Relaxed structures from a DFT study of Li on Zn's site next to N on O's site in InGaZnO4 (P2/m)

They can include metastable forms and reference structures, such as a clean host or a free molecule. Learned potentials proposed many of the starting structures, and made any amorphous part.

A periodic cell (Ga24In24LiNO95Zn23, charge -1, net moment 1 μB), relaxed in DD-r2SCAN (24.7% exact exchange):
168
Lattice="-9.4467 3.2725 -8.5453 -1.9887 -9.8174 8.5453 -7.7065 6.545 8.5453" pbc="T T T"
O -11.392 4.922 -5.386
O -8.552 3.276 -5.268
In -10.444 -0.001 -4.291
In -7.582 1.631 -4.282
In -10.447 3.271 -4.282
O -6.61 -0.003 -3.273
O -12.333 3.278 -3.272
O -9.5 -1.638 -3.156
O -9.5 1.634 -3.158
Zn -12.37 0.001 -1.308
Zn -6.647 -0.005 -1.301
Zn -12.373 3.276 -1.302
Zn -6.653 3.27 -1.3
Zn -12.373 6.547 -1.299
Ga -9.501 -1.638 -1.233
Ga -9.499 1.634 -1.232
Ga -3.78 1.632 -1.221
Ga -9.5 4.908 -1.228
Ga -15.226 8.161 -1.223
O -10.402 -3.275 -1.023
O -10.403 -0.002 -1.027
O -4.683 -0.002 -1.031
O -10.402 3.271 -1.033
O -7.671 -1.641 -0.919
O -13.387 1.635 -0.921
O -7.668 1.632 -0.926
O -13.384 4.91 -0.921
O -9.486 -4.91 0.927
O -9.488 -1.634 0.926
O -3.798 -1.622 0.938
O -9.486 1.637 0.916
O -3.773 1.646 0.924
O -15.187 4.898 0.938
O -9.484 4.906 0.914
O -15.187 8.19 0.942
O -12.47 -3.265 1.03
O -6.756 -3.275 1.033
O -12.468 0.003 1.031
O -6.758 -0.002 1.024
O -1.037 0.025 1.047
O -12.465 3.27 1.025
O -6.755 3.271 1.018
O -12.46 6.544 1.032
Ga -7.655 -4.911 1.228
Ga -13.373 -1.631 1.225
Ga -7.656 -1.639 1.225
Ga -1.948 -1.623 1.176
Ga -13.373 1.639 1.225
Ga -7.657 1.634 1.232
Ga -13.366 4.907 1.226
Zn -16.226 6.544 1.241
Zn -10.508 -6.554 1.298
Zn -10.501 -3.274 1.301
Zn -4.779 -3.276 1.3
Zn -10.5 0.004 1.309
Zn -4.793 0.008 1.303
Zn -10.5 3.271 1.309
O -7.654 -4.912 3.159
O -13.374 -1.631 3.155
O -7.655 -1.638 3.155
O -1.948 -1.621 3.165
O -13.376 1.638 3.154
O -7.649 1.628 3.151
O -13.364 4.907 3.159
O -7.649 4.916 3.152
O -13.36 8.177 3.162
O -10.542 -3.27 3.275
O -4.829 -3.275 3.278
O -10.537 0.01 3.281
O -4.827 0.004 3.276
O -16.26 3.269 3.275
O -10.553 3.272 3.273
O -4.837 3.277 3.281
O -16.249 6.544 3.276
O -10.534 6.531 3.288
In -6.711 -6.549 4.278
In -9.573 -4.91 4.274
In -3.848 -4.913 4.262
In -12.433 -3.27 4.274
In -6.711 -3.273 4.274
In -15.294 -1.633 4.272
In -9.57 -1.632 4.274
In -3.85 -1.634 4.263
In -12.428 0.005 4.275
In -6.713 0.002 4.275
In -15.291 1.639 4.273
In -3.859 1.64 4.277
In -9.564 1.65 4.301
In -12.429 3.272 4.28
In -6.726 3.273 4.309
In -15.289 4.911 4.261
In -9.564 4.891 4.306
In -12.425 6.538 4.283
O -2.885 -6.551 5.277
O -8.602 -6.549 5.27
O -14.32 -3.266 5.271
O -8.6 -3.275 5.269
O -2.884 -3.274 5.269
O -14.32 0.003 5.268
O -8.598 -0.008 5.273
O -14.322 3.275 5.27
O -8.6 3.27 5.253
O -5.77 -8.184 5.396
O -11.491 -4.91 5.386
O -5.768 -4.91 5.39
O -11.489 -1.637 5.384
O -5.769 -1.637 5.389
O -17.207 1.638 5.391
O -11.495 1.634 5.392
O -5.762 1.627 5.387
O -11.492 4.906 5.398
Li -8.637 3.271 7.137
Zn -2.925 -6.552 7.246
Zn -8.643 -3.265 7.244
Zn -14.355 -0.001 7.243
Zn -14.353 3.27 7.245
Ga -5.771 -4.908 7.318
Ga -11.488 -1.634 7.317
Ga -5.774 -1.626 7.319
Zn -8.651 0.042 7.251
Ga -17.209 1.628 7.321
Ga -11.467 1.64 7.327
Ga -5.781 1.659 7.322
Ga -11.466 4.899 7.332
Zn -8.649 6.501 7.257
O -6.672 -6.544 7.513
O -12.39 -3.273 7.508
O -6.672 -3.27 7.514
O -18.107 -0.006 7.523
O -12.391 -0.003 7.508
O -6.673 0.007 7.518
O -12.393 3.269 7.522
O -6.655 3.274 7.511
O -3.938 -8.187 7.625
O -9.657 -4.908 7.614
O -3.939 -4.908 7.627
O -15.372 -1.633 7.625
O -9.658 -1.63 7.615
O -15.376 1.635 7.625
O -9.658 1.652 7.65
O -9.656 4.89 7.655
O -5.759 -4.907 9.468
O -11.477 -1.648 9.468
O -5.757 -1.634 9.466
O -11.505 1.616 9.484
O -8.74 -3.277 9.564
O -14.457 0 9.58
O -8.743 -0.027 9.588
Ga -9.655 1.62 9.718
N -8.726 3.271 9.686
Ga -3.929 -8.173 9.772
Ga -9.643 -4.911 9.779
Zn -6.774 -3.267 9.845
Ga -15.355 -1.638 9.774
Ga -9.646 -1.645 9.773
Zn -6.78 0.009 9.841
Zn -6.78 -6.54 9.857
Zn -12.487 -3.281 9.862
Zn -12.496 -0.013 9.853
O -9.649 -1.647 11.705
O -9.654 1.618 11.71
O -6.813 -3.266 11.816
O -12.533 -0.014 11.829
In -8.702 -3.275 12.823
In -11.559 -1.646 12.831
In -8.706 0 12.809
O -10.586 -3.272 13.827
O -7.748 -4.895 13.931

A periodic cell (Ga24In24LiNO95Zn23, charge -2), relaxed in DD-r2SCAN (24.7% exact exchange):
168
Lattice="-9.4467 3.2725 -8.5453 -1.9887 -9.8174 8.5453 -7.7065 6.545 8.5453" pbc="T T T"
O -11.387 4.94 -5.381
O -8.551 3.285 -5.26
In -10.477 -0.004 -4.757
In -7.588 1.629 -4.245
In -10.454 3.279 -4.244
O -9.515 -1.623 -3.216
O -6.585 -0.006 -3.241
O -9.514 1.62 -3.209
O -12.356 3.313 -3.235
Zn -12.337 0.001 -1.417
Ga -9.51 -1.623 -1.319
Zn -6.649 -0.005 -1.279
Ga -9.507 1.621 -1.308
Zn -12.375 3.277 -1.276
Zn -6.656 3.266 -1.288
Zn -12.374 6.548 -1.296
Ga -3.784 1.63 -1.218
Ga -9.501 4.903 -1.217
Ga -15.224 8.165 -1.206
O -10.391 -3.261 -1.035
O -10.401 -0.003 -1.007
O -4.685 0.005 -1.017
O -10.393 3.259 -1.043
O -7.695 -1.639 -0.93
O -13.371 1.607 -0.937
O -7.688 1.634 -0.938
O -13.381 4.918 -0.906
O -9.49 -4.908 0.924
O -3.803 -1.631 0.911
O -9.487 1.641 0.941
O -3.774 1.644 0.943
O -15.193 4.895 0.924
O -9.488 4.902 0.917
O -15.188 8.195 0.922
O -12.471 -3.264 1.017
O -6.76 -3.269 1.03
O -9.491 -1.635 0.961
O -6.762 -0.001 1.015
O -1.029 0.022 1.016
O -12.465 3.267 1.014
O -6.756 3.266 1.018
O -12.463 6.547 1.047
O -12.463 0.003 1.06
Ga -7.656 -4.911 1.224
Ga -1.927 -1.67 1.156
Ga -13.364 -1.623 1.224
Ga -7.668 -1.637 1.226
Ga -13.364 1.63 1.225
Ga -7.668 1.633 1.241
Ga -13.375 4.91 1.236
Zn -16.285 6.546 1.21
Zn -10.513 -6.559 1.313
Zn -10.498 -3.266 1.297
Zn -4.775 -3.278 1.308
Zn -10.495 0.005 1.296
Zn -4.785 -0.004 1.313
Zn -10.498 3.262 1.32
O -7.657 -4.911 3.157
O -13.378 -1.632 3.155
O -7.649 -1.634 3.161
O -2.041 -1.449 3.161
O -13.376 1.643 3.156
O -7.647 1.629 3.163
O -13.356 4.895 3.163
O -7.653 4.908 3.158
O -13.36 8.182 3.172
O -10.545 -3.271 3.276
O -4.835 -3.28 3.28
O -10.536 0.013 3.287
O -4.846 0.012 3.283
O -16.263 3.258 3.274
O -10.555 3.273 3.285
O -4.842 3.282 3.286
O -16.115 6.547 3.27
O -10.533 6.525 3.296
In -6.716 -6.552 4.282
In -9.574 -4.911 4.271
In -3.85 -4.928 4.284
In -12.434 -3.267 4.276
In -6.709 -3.274 4.268
In -15.296 -1.632 4.278
In -9.57 -1.631 4.268
In -3.851 -1.623 4.281
In -12.428 0.007 4.27
In -6.715 0.004 4.294
In -15.293 1.64 4.266
In -9.566 1.649 4.316
In -3.861 1.643 4.277
In -12.431 3.273 4.297
In -6.729 3.271 4.326
In -15.294 4.912 4.286
In -9.568 4.887 4.331
In -12.43 6.536 4.285
O -2.812 -3.276 5.17
O -2.907 -6.584 5.317
O -8.599 -6.54 5.283
O -14.321 -3.26 5.274
O -8.599 -3.276 5.266
O -14.321 0.007 5.265
O -8.6 -0.014 5.283
O -14.328 3.269 5.277
O -8.602 3.265 5.272
O -5.775 -8.186 5.402
O -11.487 -4.899 5.398
O -5.773 -4.91 5.397
O -11.492 -1.64 5.382
O -5.766 -1.646 5.396
O -17.201 1.629 5.397
O -11.501 1.629 5.396
O -5.762 1.633 5.399
O -11.496 4.909 5.407
Zn -8.645 -3.268 7.241
Zn -14.355 -0.003 7.244
Li -8.645 3.27 7.192
Zn -2.928 -6.552 7.273
Ga -5.765 -4.906 7.324
Ga -11.49 -1.639 7.317
Ga -5.764 -1.632 7.326
Zn -8.651 0.034 7.27
Ga -17.209 1.631 7.328
Ga -11.473 1.637 7.342
Ga -5.78 1.659 7.339
Zn -14.36 3.275 7.253
Ga -11.471 4.899 7.349
Zn -8.652 6.502 7.277
O -6.671 -6.543 7.523
O -12.392 -3.276 7.517
O -6.675 -3.272 7.522
O -18.104 0 7.513
O -12.396 -0.014 7.501
O -6.663 -0.001 7.505
O -12.406 3.269 7.503
O -6.656 3.276 7.515
O -3.949 -8.186 7.636
O -9.656 -4.908 7.623
O -3.928 -4.879 7.612
O -15.366 -1.633 7.621
O -9.664 -1.643 7.606
O -15.375 1.632 7.63
O -9.661 1.649 7.637
O -9.659 4.887 7.643
O -11.511 1.618 9.448
O -5.751 -4.909 9.463
O -11.474 -1.647 9.475
O -5.747 -1.634 9.458
O -8.736 -0.031 9.548
O -8.742 -3.278 9.57
O -14.457 -0.001 9.584
Ga -9.634 1.662 9.696
Ga -3.926 -8.186 9.78
Ga -9.645 -4.912 9.786
Zn -6.773 -3.266 9.841
Ga -15.363 -1.637 9.789
Ga -9.643 -1.637 9.786
Zn -6.778 -6.543 9.862
Zn -12.488 -3.279 9.87
Zn -12.487 -0.006 9.865
Zn -6.784 0.011 9.851
N -8.75 3.268 9.99
O -9.647 -1.668 11.713
O -9.751 1.441 11.702
O -6.815 -3.272 11.812
O -12.546 -0.025 11.836
In -8.704 -3.281 12.83
In -11.561 -1.651 12.839
In -8.714 -0.011 12.843
O -10.586 -3.278 13.838
O -7.747 -4.896 13.938

A periodic cell (Ga24In24LiNO95Zn23, charge +3, net moment 1 μB), relaxed in r2SCAN:
168
Lattice="-9.5138 3.2959 -8.5977 -2.0024 -9.8877 8.5977 -7.7605 6.5918 8.5977" pbc="T T T"
O -11.509 4.996 -5.363
O -8.593 3.263 -5.35
In -10.515 0.002 -4.314
In -10.514 3.29 -4.321
In -7.659 1.65 -4.211
O -6.677 -0.006 -3.254
O -12.422 3.309 -3.295
O -9.571 -1.639 -3.181
O -9.585 1.66 -3.165
Zn -12.46 -0.019 -1.321
Zn -6.71 0.004 -1.27
Zn -12.497 3.264 -1.314
Zn -6.683 3.296 -1.295
Ga -9.536 4.84 -1.311
Ga -15.611 8.226 -1.255
Ga -9.571 -1.641 -1.238
Ga -9.579 1.632 -1.217
Ga -3.823 1.666 -1.201
O -10.513 3.279 -1.05
O -10.498 -3.294 -1.025
O -10.492 -0.002 -1.023
O -4.722 0.017 -1.03
O -7.724 -1.654 -0.931
O -13.475 1.615 -0.916
O -7.727 1.67 -0.93
O -13.539 4.847 -0.867
Li -12.466 6.188 -0.667
O -15.116 8.222 0.653
O -9.614 5.047 0.766
O -9.542 -4.98 0.876
O -9.551 -1.638 0.905
O -3.802 -1.648 0.911
O -9.557 1.679 0.92
O -6.797 -3.326 0.994
O -6.805 0.004 1.002
O -3.82 1.657 0.971
O -6.794 3.321 1.048
O -15.363 4.942 0.959
O -12.545 -3.297 1.132
O -12.553 -0.013 1.063
O -1.054 0.018 1.086
O -12.56 3.275 1.085
O -12.581 6.596 1.061
Ga -7.694 -4.982 1.167
Zn -10.549 -3.299 1.224
Ga -7.705 -1.66 1.201
Ga -13.466 -1.648 1.217
Ga -1.962 -1.639 1.245
Ga -13.472 1.625 1.24
Ga -7.706 1.657 1.223
Zn -10.579 -6.597 1.272
Zn -4.82 -3.304 1.285
Zn -10.572 0.008 1.289
Zn -4.837 -0.013 1.29
Zn -10.585 3.326 1.285
Ga -13.529 4.883 1.277
Zn -16.344 6.591 1.298
O -7.656 -5.025 3.099
O -7.68 -1.66 3.142
O -10.5 -3.316 3.214
O -13.467 -1.655 3.209
O -1.963 -1.641 3.184
O -13.485 1.626 3.195
O -7.672 1.656 3.165
O -7.706 4.944 3.163
O -13.473 4.963 3.196
O -4.85 -3.308 3.262
O -4.875 -0.05 3.27
O -10.596 0.003 3.27
O -16.387 3.302 3.294
O -10.593 3.331 3.263
O -16.352 6.642 3.267
O -10.64 6.592 3.334
O -13.478 8.246 3.259
O -4.764 3.302 3.387
In -12.379 -3.286 4.115
In -9.582 -4.97 4.235
In -3.875 -4.952 4.247
In -15.394 -1.559 4.206
In -6.739 -3.312 4.251
In -3.884 -1.68 4.31
In -9.584 -1.64 4.259
In -12.487 0.017 4.293
In -6.76 -0.021 4.297
In -3.921 1.553 4.26
In -15.406 1.676 4.311
In -9.62 1.659 4.256
In -12.513 3.297 4.276
In -6.746 3.289 4.297
In -9.638 4.94 4.331
In -15.409 4.953 4.299
In -6.735 -6.587 4.363
In -12.523 6.572 4.4
O -8.658 -6.577 5.321
O -2.917 -6.588 5.289
O -8.628 -3.324 5.261
O -2.903 -3.32 5.301
O -14.438 -0.015 5.335
O -8.652 0.014 5.289
O -14.414 3.301 5.305
O -8.636 3.301 5.303
O -11.552 -4.922 5.386
O -5.785 -4.942 5.417
O -11.509 -1.656 5.378
O -5.808 -1.667 5.423
O -17.355 1.638 5.424
O -11.541 1.672 5.399
O -5.784 1.652 5.42
O -11.56 4.927 5.447
O -5.796 -8.235 5.454
O -14.158 -3.107 5.538
N -13.828 -2.496 6.652
Zn -8.674 -3.311 7.235
Zn -2.948 -6.578 7.255
O -12.712 -3.144 7.301
Ga -11.488 -1.55 7.309
Zn -8.683 0.009 7.27
Zn -14.336 0.11 7.264
Ga -11.534 1.705 7.339
Zn -14.458 3.313 7.278
Zn -8.768 3.293 7.278
Zn -8.791 6.636 7.275
Ga -5.804 -4.942 7.354
Ga -5.807 -1.662 7.365
Ga -17.35 1.648 7.352
Ga -5.827 1.608 7.37
Ga -11.576 4.955 7.392
O -12.411 0.054 7.522
O -6.723 -6.574 7.581
O -9.722 -4.941 7.649
O -6.72 -3.313 7.584
O -9.678 -1.661 7.637
O -18.342 0.02 7.59
O -6.733 -0.023 7.558
O -15.487 1.633 7.638
O -6.801 3.24 7.572
O -12.484 3.305 7.569
O -3.979 -8.196 7.718
O -3.968 -4.96 7.713
O -9.71 1.643 7.677
O -9.72 4.964 7.675
O -11.578 -1.704 9.402
O -14.568 -0.137 9.393
O -5.802 -1.645 9.523
O -11.557 1.638 9.521
O -5.805 -4.943 9.593
O -8.81 -3.296 9.619
O -8.816 -0.01 9.613
O -8.8 3.315 9.633
Ga -3.971 -8.222 9.834
Ga -9.734 -4.922 9.793
Ga -9.716 -1.655 9.801
Ga -9.707 1.65 9.82
Zn -6.826 -6.577 9.928
Zn -6.834 -3.284 9.868
Zn -12.551 -0.018 9.871
Zn -6.848 -0.021 9.908
Zn -12.599 -3.265 10.015
Ga -15.425 -1.676 10.033
O -9.754 -1.641 11.74
O -12.646 -0.03 11.838
O -9.703 1.651 11.756
O -6.895 -3.257 11.876
In -8.788 -3.267 12.859
In -11.65 -1.641 12.901
In -8.772 0.009 12.88
O -10.656 -3.293 13.903
O -7.71 -4.942 14.114

A periodic cell (Ga24In24LiNO95Zn23, charge -1, net moment 1 μB), relaxed in r2SCAN:
168
Lattice="-9.5138 3.2959 -8.5977 -2.0024 -9.8877 8.5977 -7.7605 6.5918 8.5977" pbc="T T T"
O -11.472 4.956 -5.422
O -8.612 3.299 -5.307
In -10.518 -0.001 -4.315
In -7.636 1.643 -4.307
In -10.52 3.294 -4.306
O -6.657 -0.003 -3.285
O -12.421 3.303 -3.285
O -9.566 -1.65 -3.171
O -9.566 1.646 -3.172
Zn -12.458 0.001 -1.311
Zn -6.694 -0.006 -1.305
Zn -12.461 3.3 -1.306
Zn -6.7 3.294 -1.304
Zn -12.461 6.594 -1.304
Ga -9.569 -1.651 -1.234
Ga -9.567 1.646 -1.234
Ga -3.808 1.643 -1.224
Ga -9.568 4.944 -1.231
Ga -15.334 8.217 -1.227
O -10.48 -3.3 -1.023
O -10.482 -0.003 -1.027
O -4.72 -0.002 -1.032
O -10.481 3.295 -1.033
O -7.721 -1.654 -0.922
O -13.479 1.648 -0.924
O -7.719 1.643 -0.928
O -13.476 4.946 -0.923
O -9.556 -4.947 0.93
O -9.558 -1.647 0.929
O -3.825 -1.636 0.94
O -9.556 1.649 0.918
O -3.802 1.657 0.927
O -15.3 4.939 0.941
O -9.554 4.941 0.917
O -15.3 8.243 0.945
O -12.553 -3.29 1.031
O -6.797 -3.3 1.035
O -12.551 0.003 1.031
O -6.799 -0.003 1.024
O -1.039 0.021 1.049
O -12.549 3.294 1.025
O -6.796 3.295 1.018
O -12.543 6.591 1.034
Ga -7.708 -4.947 1.231
Ga -7.708 -1.652 1.228
Ga -13.466 -1.644 1.229
Ga -1.958 -1.641 1.184
Ga -7.709 1.646 1.234
Ga -13.467 1.651 1.228
Ga -13.462 4.944 1.23
Zn -16.355 6.591 1.248
Zn -10.581 -6.603 1.303
Zn -10.574 -3.299 1.306
Zn -4.811 -3.3 1.305
Zn -10.573 0.003 1.313
Zn -4.824 0.006 1.307
Zn -10.575 3.295 1.312
O -7.709 -4.947 3.176
O -7.709 -1.65 3.171
O -13.469 -1.643 3.17
O -1.962 -1.632 3.185
O -13.471 1.65 3.17
O -7.703 1.639 3.165
O -13.46 4.942 3.175
O -7.703 4.953 3.166
O -13.456 8.235 3.179
O -10.616 -3.294 3.288
O -4.862 -3.299 3.292
O -10.611 0.01 3.293
O -4.86 0.003 3.289
O -16.375 3.293 3.288
O -10.629 3.295 3.284
O -4.871 3.3 3.294
O -16.364 6.591 3.291
O -10.608 6.578 3.301
In -6.759 -6.596 4.305
In -9.64 -4.945 4.3
In -3.876 -4.948 4.291
In -12.52 -3.294 4.3
In -6.758 -3.296 4.3
In -15.402 -1.644 4.297
In -9.638 -1.644 4.3
In -3.878 -1.646 4.292
In -12.516 0.005 4.301
In -6.76 0.002 4.3
In -15.399 1.65 4.299
In -9.631 1.662 4.324
In -3.886 1.652 4.302
In -12.516 3.296 4.306
In -6.773 3.297 4.333
In -15.397 4.945 4.289
In -9.631 4.926 4.329
In -12.512 6.585 4.309
O -8.663 -6.596 5.31
O -2.906 -6.598 5.317
O -14.421 -3.289 5.31
O -8.661 -3.298 5.308
O -2.905 -3.297 5.311
O -14.421 0.003 5.306
O -8.659 -0.007 5.312
O -14.423 3.297 5.31
O -8.661 3.293 5.29
O -5.809 -8.242 5.432
O -11.57 -4.945 5.423
O -5.808 -4.945 5.427
O -11.569 -1.649 5.42
O -5.809 -1.648 5.426
O -17.328 1.649 5.427
O -11.575 1.646 5.427
O -5.802 1.639 5.422
O -11.572 4.941 5.434
Li -8.694 3.295 7.185
Zn -2.946 -6.6 7.294
Zn -8.705 -3.287 7.292
Zn -14.457 -0.002 7.29
Zn -8.714 0.045 7.298
Zn -14.453 3.292 7.293
Zn -8.712 6.545 7.305
Ga -5.813 -4.943 7.367
Ga -11.57 -1.646 7.366
Ga -5.817 -1.636 7.368
Ga -17.332 1.637 7.37
Ga -11.547 1.651 7.376
Ga -5.823 1.673 7.37
Ga -11.545 4.934 7.381
O -6.724 -6.591 7.565
O -12.483 -3.296 7.559
O -6.724 -3.292 7.566
O -18.241 -0.008 7.575
O -12.483 -0.002 7.559
O -6.726 0.01 7.57
O -12.484 3.292 7.573
O -6.712 3.298 7.554
O -3.962 -8.247 7.675
O -9.721 -4.942 7.664
O -3.964 -4.944 7.677
O -15.477 -1.644 7.675
O -9.722 -1.64 7.664
O -15.481 1.646 7.674
O -9.721 1.669 7.694
O -9.719 4.92 7.699
O -5.803 -4.942 9.523
O -11.56 -1.659 9.523
O -5.801 -1.644 9.521
O -11.586 1.628 9.539
O -8.796 -3.298 9.616
O -14.554 -0.001 9.635
O -8.799 -0.023 9.641
N -8.783 3.294 9.743
Ga -3.954 -8.234 9.828
Ga -9.709 -4.945 9.833
Ga -15.464 -1.65 9.83
Ga -9.712 -1.654 9.828
Ga -9.719 1.637 9.778
Zn -6.826 -6.588 9.914
Zn -12.574 -3.304 9.919
Zn -6.821 -3.29 9.901
Zn -12.582 -0.012 9.91
Zn -6.827 0.012 9.898
O -9.717 -1.658 11.773
O -9.722 1.63 11.781
O -6.86 -3.289 11.88
O -12.62 -0.013 11.895
In -8.763 -3.298 12.9
In -11.64 -1.658 12.909
In -8.766 0 12.89
O -10.66 -3.296 13.918
O -7.801 -4.93 14.018

A periodic cell (Ga24In24LiNO95Zn23, charge -2), relaxed in r2SCAN:
168
Lattice="-9.5138 3.2959 -8.5977 -2.0024 -9.8877 8.5977 -7.7605 6.5918 8.5977" pbc="T T T"
O -11.467 4.974 -5.417
O -8.612 3.306 -5.298
In -10.547 -0.004 -4.773
In -7.641 1.64 -4.268
In -10.528 3.301 -4.267
O -6.63 -0.006 -3.252
O -9.584 -1.63 -3.23
O -9.583 1.626 -3.224
O -12.445 3.336 -3.248
Zn -12.426 0.001 -1.42
Ga -9.578 -1.636 -1.317
Zn -6.694 -0.006 -1.283
Ga -9.576 1.633 -1.308
Zn -12.465 3.301 -1.281
Zn -6.703 3.29 -1.292
Zn -12.462 6.595 -1.302
Ga -3.811 1.642 -1.221
Ga -9.569 4.939 -1.221
Ga -15.333 8.221 -1.211
O -10.47 -3.287 -1.036
O -10.482 -0.003 -1.006
O -4.72 0.004 -1.017
O -10.473 3.284 -1.045
O -7.744 -1.653 -0.934
O -13.464 1.619 -0.939
O -7.738 1.645 -0.941
O -13.474 4.956 -0.909
O -9.56 -4.946 0.928
O -3.831 -1.646 0.916
O -9.557 1.652 0.938
O -3.803 1.654 0.946
O -15.305 4.933 0.928
O -9.559 4.938 0.919
O -15.299 8.25 0.926
O -12.553 -3.288 1.017
O -6.802 -3.294 1.031
O -9.561 -1.647 0.955
O -6.804 -0.002 1.014
O -1.03 0.019 1.017
O -12.549 3.291 1.013
O -6.799 3.29 1.017
O -12.546 6.594 1.049
O -12.545 0.003 1.062
Ga -7.709 -4.947 1.228
Ga -1.938 -1.685 1.165
Ga -13.457 -1.635 1.226
Ga -7.721 -1.65 1.228
Ga -13.458 1.642 1.228
Ga -7.721 1.644 1.241
Ga -13.47 4.946 1.24
Zn -16.405 6.593 1.217
Zn -10.587 -6.608 1.319
Zn -10.571 -3.29 1.302
Zn -4.808 -3.302 1.314
Zn -10.568 0.005 1.299
Zn -4.817 -0.007 1.318
Zn -10.573 3.285 1.322
O -7.711 -4.947 3.173
O -13.473 -1.644 3.171
O -7.705 -1.646 3.176
O -2.056 -1.46 3.178
O -7.703 1.64 3.175
O -13.471 1.656 3.171
O -13.452 4.93 3.18
O -7.707 4.944 3.172
O -13.455 8.241 3.189
O -10.618 -3.294 3.288
O -4.868 -3.303 3.294
O -10.609 0.013 3.297
O -4.88 0.011 3.296
O -16.378 3.284 3.29
O -10.63 3.296 3.295
O -4.876 3.305 3.297
O -16.223 6.593 3.283
O -10.607 6.572 3.308
In -6.763 -6.599 4.308
In -3.878 -4.963 4.313
In -9.642 -4.946 4.296
In -12.521 -3.291 4.301
In -6.757 -3.297 4.293
In -15.403 -1.643 4.302
In -9.638 -1.643 4.295
In -3.879 -1.635 4.31
In -12.515 0.007 4.294
In -6.763 0.004 4.319
In -15.401 1.652 4.291
In -9.633 1.661 4.337
In -3.888 1.655 4.301
In -12.518 3.296 4.323
In -6.777 3.294 4.348
In -15.401 4.947 4.316
In -12.517 6.583 4.311
In -9.634 4.922 4.352
O -2.833 -3.299 5.211
O -8.66 -6.586 5.323
O -14.422 -3.283 5.312
O -8.66 -3.3 5.305
O -14.422 0.007 5.303
O -8.661 -0.013 5.322
O -14.428 3.291 5.316
O -8.663 3.288 5.308
O -5.814 -8.244 5.439
O -2.928 -6.631 5.358
O -11.567 -4.933 5.434
O -5.814 -4.945 5.435
O -11.572 -1.651 5.418
O -5.808 -1.657 5.432
O -17.321 1.64 5.433
O -11.58 1.641 5.431
O -5.802 1.646 5.433
O -11.574 4.944 5.442
Li -8.702 3.293 7.234
Zn -2.95 -6.6 7.322
Zn -8.707 -3.289 7.289
Zn -14.456 -0.003 7.29
Zn -8.715 0.038 7.317
Zn -14.46 3.296 7.301
Zn -8.715 6.546 7.324
Ga -5.807 -4.94 7.374
Ga -11.572 -1.649 7.366
Ga -5.808 -1.642 7.374
Ga -17.332 1.64 7.377
Ga -11.552 1.649 7.389
Ga -5.822 1.674 7.386
Ga -11.549 4.934 7.397
O -6.723 -6.59 7.575
O -12.485 -3.298 7.569
O -6.728 -3.294 7.574
O -18.238 -0.003 7.564
O -12.488 -0.013 7.552
O -6.717 0.002 7.556
O -12.495 3.292 7.554
O -6.714 3.3 7.563
O -3.973 -8.247 7.686
O -9.721 -4.942 7.673
O -3.953 -4.914 7.663
O -9.73 -1.653 7.656
O -15.471 -1.645 7.671
O -15.48 1.643 7.68
O -9.724 1.667 7.685
O -9.722 4.916 7.691
O -5.795 -4.943 9.519
O -11.558 -1.657 9.531
O -5.792 -1.643 9.515
O -11.593 1.631 9.506
O -8.798 -3.299 9.622
O -14.553 -0.002 9.638
O -8.792 -0.029 9.602
Ga -3.951 -8.247 9.836
Ga -9.711 -4.946 9.839
Ga -15.47 -1.649 9.845
Ga -9.709 -1.646 9.842
Ga -9.7 1.676 9.759
Zn -6.824 -6.59 9.918
Zn -12.575 -3.3 9.927
Zn -6.82 -3.289 9.898
Zn -12.574 -0.004 9.923
Zn -6.831 0.013 9.91
N -8.805 3.291 10.055
O -9.715 -1.678 11.783
O -9.82 1.452 11.772
O -6.862 -3.295 11.877
O -12.633 -0.024 11.903
In -8.765 -3.304 12.908
In -11.642 -1.663 12.918
In -8.775 -0.01 12.926
O -10.66 -3.302 13.93
O -7.801 -4.932 14.025
